Relaxed structures from a DFT study of the aqueous equilibrium C2H2O4 ⇌ C2HO4⁻ + H⁺; ligand, in any protonation state: oxalate

They can include metastable forms and fragments. Learned potentials proposed many of the starting structures.

A dissolved species (2 C, 2 H and 4 O atoms, singlet), relaxed in B3LYP-D4 in a continuum of water:
8
pbc="F F F"
O -0.359 -1.747 -0.065
C -0.44 -0.513 0.38
O -1.139 -0.176 1.308
C 0.439 0.513 -0.38
O 1.136 0.176 -1.31
O 0.36 1.747 0.065
H 0.261 -1.805 -0.821
H -0.258 1.806 0.823

A dissolved species (2 C, 2 H and 4 O atoms, singlet), relaxed in B3LYP-D4 in a continuum of water:
8
pbc="F F F"
O -0.448 -0.437 1.395
C -0.2 -0.506 0.211
O -0.335 -1.56 -0.561
C 0.338 0.722 -0.563
O 0.592 0.702 -1.743
O 0.494 1.794 0.191
H 0.235 1.606 1.117
H -0.677 -2.32 -0.047

A dissolved species (2 C, 2 H and 4 O atoms, singlet), relaxed in B3LYP-D4 in a continuum of water:
8
pbc="F F F"
O 0.326 -0.13 1.716
C 0.409 0.409 0.514
O 1.031 1.402 0.22
C -0.411 -0.406 -0.514
O -0.323 0.127 -1.717
O -1.038 -1.397 -0.218
H 0.847 0.393 2.358
H -0.841 -0.398 -2.359

A dissolved species (2 C, 2 H and 4 O atoms, singlet), relaxed in B3LYP-D4 in a continuum of water:
8
pbc="F F F"
O -0.886 0.159 1.733
C -0.452 0.346 0.621
O -0.62 1.434 -0.105
C 0.388 -0.742 -0.09
O 0.789 -0.387 -1.296
O 0.622 -1.794 0.456
H 1.315 -1.104 -1.703
H -1.158 2.088 0.384

A dissolved species with 12 outer waters (2 C, 26 H and 16 O atoms, singlet), relaxed in B3LYP-D4 in a continuum of water:
44
pbc="F F F"
O 0.485 -1.979 1.67
C 0.516 -2.151 0.463
O -0.022 -3.136 -0.191
C 1.301 -1.175 -0.445
O 1.781 -1.547 -1.503
O 1.469 0.032 0.015
H 0.875 0.334 0.81
H -0.685 -3.67 0.404
O 1.852 3.195 2.05
H 2.584 2.941 2.633
H 1.2 2.459 2.12
O -0.023 3.547 -1.739
H 0.862 3.315 -1.357
H -0.088 4.511 -1.66
O 0.013 1.152 1.765
H -0.487 0.599 2.409
H -0.665 1.559 1.165
O 4.79 3.547 -1.611
H 5.472 3.046 -1.139
H 3.937 3.221 -1.236
O -3.095 -1.883 1.42
H -2.668 -1.415 0.657
H -2.673 -1.471 2.201
O -1.857 -4.26 1.155
H -1.591 -4.588 2.028
H -2.383 -3.427 1.328
O -1.744 -0.604 -0.565
H -1.789 0.374 -0.527
H -1.853 -0.862 -1.51
O -1.674 2.149 -0.112
H -1.127 2.721 -0.715
H -2.464 2.664 0.111
O 2.343 2.723 -0.611
H 2.21 1.756 -0.631
H 2.243 2.951 0.348
O -1.991 -1.536 -3.158
H -1.161 -2.048 -3.324
H -2.006 -0.854 -3.845
O -1.342 -0.693 3.33
H -0.685 -1.355 3.041
H -1.334 -0.714 4.299
O 0.357 -2.944 -3.497
H 0.893 -2.601 -2.752
H 0.223 -3.883 -3.293

A dissolved species with 12 outer waters (2 C, 26 H and 16 O atoms, singlet), relaxed in B3LYP-D4 in a continuum of water:
44
pbc="F F F"
O -0.551 0.943 0.569
C -0.72 0.931 -0.64
O -0.959 -0.097 -1.385
C -0.689 2.259 -1.435
O -0.971 2.297 -2.62
O -0.362 3.328 -0.762
H -0.106 3.202 0.213
H -0.88 -1.009 -0.877
O -0.627 -2.376 -0.384
H -1.117 -2.998 -0.987
H -0.86 -2.599 0.556
O -1.919 -3.835 -2.239
H -2.385 -3.126 -2.753
H -2.622 -4.424 -1.925
O -0.504 2.078 3.783
H -0.047 2.274 4.615
H -0.281 1.138 3.578
O -1.106 -2.849 2.245
H -0.629 -2.048 2.581
H -0.589 -3.605 2.563
O -1.429 0.165 -4.425
H -1.725 0.646 -5.212
H -1.286 0.857 -3.743
O 2.171 0.935 -1.409
H 2.41 1.347 -0.552
H 2.114 -0.025 -1.208
O 2.814 -0.28 2.601
H 2.87 0.574 2.106
H 3.269 -0.115 3.44
O 2.063 -1.807 -0.765
H 1.129 -2.097 -0.647
H 2.406 -2.359 -1.484
O 0.514 3.446 1.689
H 0.597 4.38 1.936
H 0.113 2.981 2.475
O 2.799 2.038 1.11
H 2.035 2.615 1.355
H 3.583 2.605 1.154
O 0.089 -0.463 2.833
H 1.079 -0.467 2.807
H -0.165 -0.101 1.957
O -3.138 -1.839 -3.658
H -3.845 -1.424 -3.142
H -2.538 -1.094 -3.914

A dissolved species with 12 outer waters (2 C, 26 H and 16 O atoms, singlet), relaxed in B3LYP-D4 in a continuum of water:
44
pbc="F F F"
O -1.57 -0.429 1.773
C -1.418 -0.053 0.62
O -0.963 -0.75 -0.376
C -1.828 1.373 0.207
O -2.675 1.519 -0.669
O -1.274 2.354 0.843
H -0.435 2.105 1.505
H -0.656 -1.704 -0.122
O 2.328 0.262 0.847
H 2.163 0.46 -0.122
H 3.251 0.513 1.004
O -0.033 -1.775 3.646
H -0.673 -1.485 2.96
H -0.474 -2.485 4.137
O 0.266 0.77 4.655
H 1.046 0.84 5.226
H 0.194 -0.188 4.429
O 1.907 0.926 -1.699
H 1.407 1.777 -1.67
H 1.389 0.333 -2.298
O 0.544 -3.327 -2.629
H 1.424 -3.714 -2.751
H 0.399 -3.321 -1.656
O 1.91 -2.329 1.725
H 1.334 -2.187 2.509
H 2.094 -1.418 1.39
O -2.09 0.411 -3.285
H -2.823 -0.014 -3.754
H -2.4 0.522 -2.364
O -0.02 -3.069 0.074
H 0.745 -2.878 0.698
H -0.589 -3.713 0.523
O 0.69 1.921 2.242
H 0.526 1.507 3.132
H 1.302 1.308 1.754
O 0.552 3.335 -1.491
H 0.171 3.279 -0.599
H -0.241 3.323 -2.079
O 0.491 -0.663 -3.441
H -0.444 -0.365 -3.385
H 0.489 -1.605 -3.154
O -1.839 3.23 -2.92
H -2.326 3.061 -2.094
H -1.854 2.348 -3.344

A dissolved species (2 C, 1 H and 4 O atoms, charge -1, singlet), relaxed in B3LYP-D4 in a continuum of water:
7
pbc="F F F"
O 0.685 0.795 1.097
C -0.062 0.748 0.001
O -0.505 1.747 -0.525
C -0.299 -0.713 -0.519
O 0.283 -1.594 0.163
O -1.021 -0.844 -1.524
H 0.918 -0.14 1.306

A dissolved species with 12 outer waters (2 C, 25 H and 16 O atoms, charge -1, singlet), relaxed in B3LYP-D4 in a continuum of water:
43
pbc="F F F"
O 3.324 1.159 1.62
C 2.276 1.563 0.956
O 2.046 2.755 0.768
C 1.318 0.498 0.391
O 0.54 -0.053 1.222
O 1.382 0.292 -0.835
H 3.399 0.12 1.745
O -0.02 -3.775 2.901
H -0.909 -3.869 3.275
H -0.162 -3.476 1.974
O -2.795 0.01 -0.94
H -2.034 -0.517 -1.279
H -2.604 0.152 0.016
O 3.544 -1.315 2.054
H 3.298 -1.878 1.274
H 2.807 -1.458 2.7
O 2.715 -2.866 -0.04
H 1.734 -2.863 0.079
H 2.98 -3.793 0.062
O -0.566 -1.197 -2.111
H -0.677 -0.684 -2.944
H 0.145 -0.709 -1.631
O -0.947 0.607 -4.223
H -0.105 0.93 -4.577
H -1.232 1.293 -3.568
O -0.193 3.67 -0.62
H 0.129 4.45 -1.096
H 0.6 3.309 -0.161
O -0.004 -2.602 0.419
H -0.473 -2.566 -0.431
H 0.094 -1.654 0.69
O -1.917 2.251 -2.246
H -1.255 2.697 -1.666
H -2.277 1.496 -1.713
O -3.894 4.049 -2.882
H -3.196 3.398 -2.621
H -4.392 4.213 -2.067
O 1.266 -1.377 3.582
H 0.804 -2.235 3.435
H 0.936 -0.803 2.859
O -2.114 0.544 1.704
H -1.155 0.362 1.592
H -2.42 -0.126 2.334

A dissolved species with 12 outer waters (2 C, 25 H and 16 O atoms, charge -1, singlet), relaxed in B3LYP-D4 in a continuum of water:
43
pbc="F F F"
O -2.19 -1.917 2.987
C -2.386 -1.376 1.797
O -3.329 -0.651 1.562
C -1.293 -1.764 0.749
O -0.385 -2.505 1.208
O -1.412 -1.313 -0.405
H -1.372 -2.46 2.931
O 1.378 -3.981 -0.302
H 1.137 -4.898 -0.099
H 0.728 -3.429 0.197
O 0.991 1.612 2.505
H 1.297 2.02 3.329
H 1.632 1.917 1.804
O -3.386 2.112 0.644
H -2.503 2.497 0.878
H -3.4 1.24 1.078
O 1.503 -3.273 -2.934
H 1.428 -3.622 -2.009
H 0.795 -3.713 -3.428
O 2.579 2.299 0.427
H 2.747 1.378 0.107
H 1.913 2.674 -0.194
O 2.919 -0.36 -0.227
H 2.175 -0.53 -0.853
H 2.585 -0.68 0.643
O 0.53 3.348 -1.15
H 0.654 4.186 -1.62
H 0.179 2.701 -1.825
O -0.952 3.218 1.202
H -0.366 2.646 1.744
H -0.465 3.318 0.352
O 1.831 -1.055 2.256
H 1.059 -1.583 1.97
H 1.471 -0.156 2.432
O -2.816 0.728 -1.707
H -2.424 -0.041 -1.238
H -3.065 1.332 -0.969
O -0.436 1.519 -2.867
H 0.085 0.704 -2.676
H -1.329 1.306 -2.498
O 0.809 -0.788 -1.965
H 1.04 -1.621 -2.441
H 0.045 -1.037 -1.393

A dissolved species with 12 outer waters (2 C, 25 H and 16 O atoms, charge -1, singlet), relaxed in B3LYP-D4 in a continuum of water:
43
pbc="F F F"
O 1.351 3.137 2.136
C 1.51 2.803 0.863
O 1.817 3.609 0.013
C 1.251 1.291 0.577
O 0.91 0.618 1.584
O 1.383 0.905 -0.601
H 1.105 2.321 2.625
O 4.219 -1.148 0.658
H 4.92 -1.701 1.033
H 3.372 -1.525 1.015
O 1.826 -1.998 1.632
H 1.389 -2.555 0.949
H 1.382 -1.121 1.583
O -0.351 2.339 -2.329
H -0.777 1.605 -2.823
H 0.358 1.904 -1.813
O -3.759 0.486 -1.62
H -3.455 -0.201 -0.984
H -3.391 1.316 -1.232
O -1.852 0.98 1.824
H -0.883 0.863 1.925
H -2.188 1.184 2.709
O 0.536 -3.502 -0.337
H 0.268 -2.733 -0.898
H 1.046 -4.092 -0.912
O -1.717 0.134 -3.383
H -1.98 -0.106 -4.284
H -2.555 0.234 -2.858
O -2.399 2.626 -0.435
H -2.148 2.123 0.368
H -1.624 2.564 -1.042
O -2.476 -1.216 0.221
H -1.658 -1.201 -0.333
H -2.326 -0.503 0.882
O 4.368 1.456 1.594
H 4.305 0.521 1.283
H 3.757 1.504 2.343
O -0.247 -1.163 -1.431
H 0.371 -0.458 -1.122
H -0.685 -0.801 -2.234
O -1.826 -3.769 1.208
H -0.993 -3.847 0.699
H -2.154 -2.879 0.948
